Relaxed crystal structures

BaCu2Sb2 (I4/mmm), relaxed in r2SCAN:
{"group": "I4/mmm", "cell": {"a": 4.67, "c": 32.664}, "sites": [["Ba", "2a", 0, 0, 0], ["Ba", "4e", 0, 0, 0.3349], ["Cu", "4e", 0, 0, 0.2074], ["Cu", "8g", 0, 0.5, 0.0843], ["Sb", "4d", 0, 0.5, 0.25], ["Sb", "4e", 0, 0, 0.1258], ["Sb", "4e", 0, 0, 0.4548]]}

BaAg2Sb2 (P4/nmm), relaxed in r2SCAN:
{"group": "P4/nmm", "origin": 2, "cell": {"a": 4.843, "c": 11.649}, "sites": [["Ba", "2c", 0.25, 0.25, 0.2422], ["Ag", "2a", 0.75, 0.25, 0], ["Ag", "2c", 0.25, 0.25, 0.633], ["Sb", "2b", 0.75, 0.25, 0.5], ["Sb", "2c", 0.25, 0.25, 0.8683]]}

BaAg2Bi2 (P4/nmm), relaxed in r2SCAN:
{"group": "P4/nmm", "origin": 2, "cell": {"a": 4.923, "c": 12.147}, "sites": [["Ba", "2c", 0.25, 0.25, 0.2373], ["Ag", "2a", 0.75, 0.25, 0], ["Ag", "2c", 0.25, 0.25, 0.6375], ["Bi", "2b", 0.75, 0.25, 0.5], ["Bi", "2c", 0.25, 0.25, 0.8684]]}

BaAgAuSb2 (P4/nmm), relaxed in r2SCAN:
{"group": "P4/nmm", "origin": 2, "cell": {"a": 4.938, "c": 11.134}, "sites": [["Ba", "2c", 0.25, 0.25, 0.2377], ["Au", "2a", 0.75, 0.25, 0], ["Ag", "2c", 0.25, 0.25, 0.63], ["Sb", "2b", 0.75, 0.25, 0.5], ["Sb", "2c", 0.25, 0.25, 0.8762]]}

BaAg2Bi2 (I4/mmm), relaxed in r2SCAN:
{"group": "I4/mmm", "cell": {"a": 4.949, "c": 36.364}, "sites": [["Ba", "2a", 0, 0, 0], ["Ba", "4e", 0, 0, 0.3339], ["Ag", "4e", 0, 0, 0.2049], ["Ag", "8g", 0, 0.5, 0.085], ["Bi", "4d", 0, 0.5, 0.25], ["Bi", "4e", 0, 0, 0.1275], ["Bi", "4e", 0, 0, 0.4584]]}

SrAg2Bi2 (P4/nmm), relaxed in PBE:
{"group": "P4/nmm", "origin": 2, "cell": {"a": 4.815, "c": 12.563}, "sites": [["Sr", "2c", 0.25, 0.25, 0.2348], ["Ag", "2a", 0.75, 0.25, 0], ["Ag", "2c", 0.25, 0.25, 0.643], ["Bi", "2b", 0.75, 0.25, 0.5], ["Bi", "2c", 0.25, 0.25, 0.8651]]}

BaAg2Bi2 (Cmmm), relaxed in r2SCAN:
{"group": "Cmmm", "cell": {"a": 4.702, "b": 26.835, "c": 4.754}, "sites": [["Ba", "4i", 0, 0.1069, 0], ["Ag", "4i", 0, 0.2815, 0], ["Ag", "4j", 0, 0.2211, 0.5], ["Bi", "4j", 0, 0.3422, 0.5], ["Bi", "2b", 0.5, 0, 0], ["Bi", "2d", 0, 0, 0.5]]}

BaAu2Bi2 (Cmmm), relaxed in PBE:
{"group": "Cmmm", "cell": {"a": 4.874, "b": 24.666, "c": 4.899}, "sites": [["Ba", "4i", 0, 0.1123, 0], ["Au", "4i", 0, 0.2819, 0], ["Au", "4j", 0, 0.2177, 0.5], ["Bi", "4j", 0, 0.3481, 0.5], ["Bi", "2b", 0.5, 0, 0], ["Bi", "2d", 0, 0, 0.5]]}

BaAu2Bi2 (P21/m), relaxed in PBE:
{"group": "P2_1/m", "cell": {"a": 5.138, "b": 4.953, "c": 11.67, "beta": 91.75}, "sites": [["Ba", "2e", 0.2229, 0.25, 0.2435], ["Au", "2e", 0.2493, 0.25, 0.6384], ["Au", "2e", 0.8306, 0.25, 0.0013], ["Bi", "2e", 0.3223, 0.25, 0.8796], ["Bi", "2e", 0.7455, 0.25, 0.5012]]}

SrAu2Bi2 (P21/m), relaxed in PBE:
{"group": "P2_1/m", "cell": {"a": 4.946, "b": 4.763, "c": 12.265, "beta": 92.07}, "sites": [["Sr", "2e", 0.2024, 0.25, 0.2537], ["Au", "2e", 0.2308, 0.25, 0.6533], ["Au", "2e", 0.8612, 0.25, 0.0261], ["Bi", "2e", 0.35, 0.25, 0.8781], ["Bi", "2e", 0.7405, 0.25, 0.4988]]}

BaAg2Sb2 (I4/mmm), relaxed in r2SCAN:
{"group": "I4/mmm", "cell": {"a": 4.852, "c": 34.993}, "sites": [["Ba", "2a", 0, 0, 0], ["Ba", "4e", 0, 0, 0.3335], ["Ag", "4e", 0, 0, 0.2057], ["Ag", "8g", 0, 0.5, 0.0844], ["Sb", "4d", 0, 0.5, 0.25], ["Sb", "4e", 0, 0, 0.1272], ["Sb", "4e", 0, 0, 0.4594]]}

SrAg2Sb2 (I4/mmm), relaxed in r2SCAN:
{"group": "I4/mmm", "cell": {"a": 4.706, "c": 35.681}, "sites": [["Sr", "2a", 0, 0, 0], ["Sr", "4e", 0, 0, 0.3344], ["Ag", "4e", 0, 0, 0.204], ["Ag", "8g", 0, 0.5, 0.0845], ["Sb", "4d", 0, 0.5, 0.25], ["Sb", "4e", 0, 0, 0.1287], ["Sb", "4e", 0, 0, 0.4604]]}
